Relaxed surfaces of La2AlI3 (P-6m2)

Miller indices refer to the conventional cell with roughly a = 4.4 Å, c = 55.9 Å. A slab's termination, or an adsorbate's site, needn't be the most stable one. Unless it was free, the lattice is the bulk crystal's, which may come from another functional.

A (0001) slab (4 Al, 12 I and 8 La atoms, net moment 4.9 μB), relaxed in r2SCAN with the first 18 atoms held:
24
Lattice="4.3807 0 0 -2.1903 3.7938 0 0 0 68.1342" pbc="T T F"
I 2.19 1.265 15.682
La 0 0 17.776
I 2.19 1.265 19.87
I 0 2.529 23.546
La 0 0 25.64
I 0 2.529 27.732
I 2.19 1.265 31.405
La 0 0 33.502
I 2.19 1.265 35.586
I 0 2.529 39.25
La 0 0 41.376
Al 2.19 1.265 43.465
Al 0 2.529 43.683
La 0 0 45.86
Al 0 2.529 48.037
Al 2.19 1.265 48.255
La 0 0 50.344
I 0 2.529 52.47
I 0 2.529 7.82
La 0 0 9.912
I 0 2.529 12.006
I 2.19 1.265 56.133
La 0 0 58.218
I 2.19 1.265 60.314
